Relaxed surfaces of Bi2Zr5O13 (P21/c)

Miller indices refer to the conventional cell with roughly a = 5.2 Å, b = 38.5 Å, c = 5.3 Å, beta = 98.3°. A slab's termination, or an adsorbate's site, needn't be the most stable one. Unless it was free, the lattice is the bulk crystal's, which may come from another functional.

A (010) slab (16 Bi, 104 O and 40 Zr atoms), relaxed in r2SCAN with the first 82 atoms held:
160
Lattice="5.1532 0 0 -0.7685 5.2833 0 0 0 90.5862" pbc="T T F"
O 0.057 4.415 25.305
O 0.442 1.773 26.761
Bi 0.859 3.793 27.373
Bi 3.575 1.494 27.934
O 4.158 3.612 28.347
O 2.039 2.552 29.216
O 1.578 5.185 29.219
O 4.703 0.904 29.572
Zr 3.101 4.193 30.233
Zr 1.323 1.131 30.641
O -0.265 4.438 31.239
O 2.448 2.768 31.714
O 2.852 0.107 31.803
O 0.127 1.803 32.213
Zr 0.865 3.749 32.832
Zr 3.53 1.536 33.272
O 4.28 3.482 33.902
O 1.563 5.167 34.317
O 1.955 2.529 34.399
O 4.662 0.834 34.818
Zr 3.116 4.174 35.453
Zr 1.268 1.11 35.873
O -0.277 4.449 36.508
O 2.43 2.755 36.927
O 2.822 0.117 37.009
O 0.105 1.802 37.424
Zr 0.855 3.748 38.054
Zr 3.519 1.534 38.494
O 4.258 3.481 39.113
O 1.532 5.176 39.523
O 1.937 2.515 39.612
O 4.65 0.845 40.086
Zr 3.061 4.152 40.685
Zr 1.284 1.09 41.093
O -0.318 4.379 41.754
O 2.807 0.098 42.106
O 2.346 2.731 42.11
O 0.226 1.672 42.978
Bi 0.81 3.789 43.392
Bi 3.526 1.49 43.952
O 3.943 3.51 44.565
O 4.327 0.869 46.021
Bi 3.142 4.132 46.634
Bi 1.194 1.147 47.195
O -0.158 4.313 47.608
O 2.73 0.089 48.477
O 2.423 2.74 48.48
O 0.066 1.737 48.832
Zr 0.9 3.731 49.494
Zr 3.446 1.51 49.901
O 4.265 3.487 50.5
O 1.553 5.157 50.974
O 1.917 2.534 51.064
O 4.642 0.839 51.474
Zr 3.135 4.176 52.092
Zr 1.239 1.106 52.533
O -0.28 4.443 53.162
O 2.437 2.758 53.577
O 2.814 0.113 53.66
O 0.107 1.808 54.079
Zr 0.884 3.751 54.713
Zr 3.501 1.532 55.133
O 4.278 3.476 55.768
O 1.57 5.17 56.187
O 1.947 2.525 56.269
O 4.664 0.84 56.684
Zr 3.146 4.177 57.314
Zr 1.25 1.107 57.755
O -0.257 4.444 58.373
O 2.468 2.749 58.783
O 2.832 0.127 58.873
O 0.119 1.797 59.347
Zr 0.939 3.773 59.946
Zr 3.485 1.552 60.353
O 4.318 3.546 61.015
O 1.962 2.543 61.367
O 1.655 5.194 61.37
O 4.543 0.97 62.239
Bi 3.19 4.136 62.652
Bi 1.243 1.152 63.213
O 0.057 4.415 63.826
O 0.442 1.773 65.282
O 4.312 0.888 7.652
Bi 3.055 4.216 8.308
Bi 1.056 1.158 8.569
O -0.144 4.312 9.13
O 2.833 0.018 9.937
O 2.461 2.749 9.969
O 0.112 1.73 10.347
Zr 0.904 3.713 10.993
Zr 3.462 1.508 11.366
O 4.276 3.472 11.999
O 1.55 5.163 12.436
O 1.928 2.532 12.547
O 4.641 0.834 12.953
Zr 3.135 4.176 13.573
Zr 1.24 1.106 14.009
O -0.279 4.443 14.642
O 2.813 0.114 15.134
O 2.437 2.76 15.059
O 0.107 1.808 15.555
Zr 0.884 3.751 16.192
Zr 3.501 1.532 16.611
O 4.278 3.474 17.247
O 1.947 2.525 17.749
O 1.571 5.17 17.664
O 4.665 0.839 18.163
Zr 3.146 4.177 18.793
Zr 1.25 1.107 19.233
O -0.256 4.443 19.851
O 2.468 2.749 20.263
O 2.832 0.126 20.351
O 0.12 1.796 20.826
Zr 0.939 3.772 21.424
Zr 3.485 1.551 21.832
O 4.318 3.546 22.494
O 1.962 2.543 22.846
O 1.655 5.194 22.849
O 4.542 0.969 23.718
Bi 3.188 4.135 24.131
Bi 1.241 1.151 24.693
Bi 0.857 3.793 65.894
Bi 3.572 1.493 66.456
O 4.158 3.611 66.868
O 2.039 2.552 67.737
O 1.578 5.185 67.74
O 4.703 0.905 68.092
Zr 3.101 4.193 68.754
Zr 1.323 1.131 69.162
O -0.264 4.438 69.76
O 2.448 2.768 70.235
O 2.853 0.107 70.324
O 0.128 1.802 70.735
Zr 0.866 3.749 71.353
Zr 3.53 1.535 71.794
O 4.281 3.481 72.424
O 1.563 5.166 72.837
O 1.956 2.529 72.922
O 4.662 0.832 73.339
Zr 3.117 4.174 73.975
Zr 1.268 1.109 74.394
O -0.277 4.45 75.031
O 2.822 0.118 75.527
O 2.429 2.756 75.452
O 0.105 1.802 75.945
Zr 0.856 3.748 76.577
Zr 3.52 1.535 77.013
O 4.257 3.476 77.634
O 1.543 5.174 78.039
O 1.934 2.522 78.15
O 4.66 0.831 78.587
Zr 3.078 4.15 79.221
Zr 1.289 1.071 79.593
O -0.273 4.372 80.239
O 2.845 0.108 80.617
O 2.449 2.659 80.649
O 0.24 1.671 81.456
Bi 0.671 3.8 82.017
Bi 3.439 1.574 82.278
O 3.928 3.529 82.934
